Relaxed surfaces of Li2CaGeO4 (I-42m)

Miller indices refer to the conventional cell with roughly a = 5.1 Å, c = 6.6 Å. A slab's termination, or an adsorbate's site, needn't be the most stable one. Unless it was free, the lattice is the bulk crystal's, which may come from another functional.

A (001) slab (4 Ca, 4 Ge, 8 Li and 16 O atoms), relaxed in r2SCAN with the first 12 atoms held:
32
Lattice="5.1239 0 0 0 5.1239 0 0 0 27.5263" pbc="T T F"
O 4.089 1.035 11.466
O 1.035 4.089 11.466
Ge 0 0 12.449
Ca 2.562 2.562 12.449
O 1.035 1.035 13.431
O 4.089 4.089 13.431
Li 2.562 0 14.095
Li 0 2.562 14.095
O 3.597 1.527 14.759
O 1.527 3.597 14.759
Ca 0 0 15.741
Ge 2.562 2.562 15.741
Li 2.562 0 7.375
Li 0 2.562 7.375
O 3.656 1.468 8.071
O 1.468 3.656 8.071
Ge 2.562 2.562 9
Ca 0 0 9.42
O 1.538 1.538 10.001
O 3.586 3.586 10.001
Li 2.562 0 10.85
Li 0 2.562 10.85
O 1.506 1.506 16.63
O 3.618 3.618 16.63
Li 2.562 0 17.473
Li 0 2.562 17.473
O 4.091 1.033 17.958
O 1.033 4.091 17.958
Ge 0 0 18.997
Ca 2.562 2.562 19.076
O 1.085 1.085 19.802
O 4.039 4.039 19.802
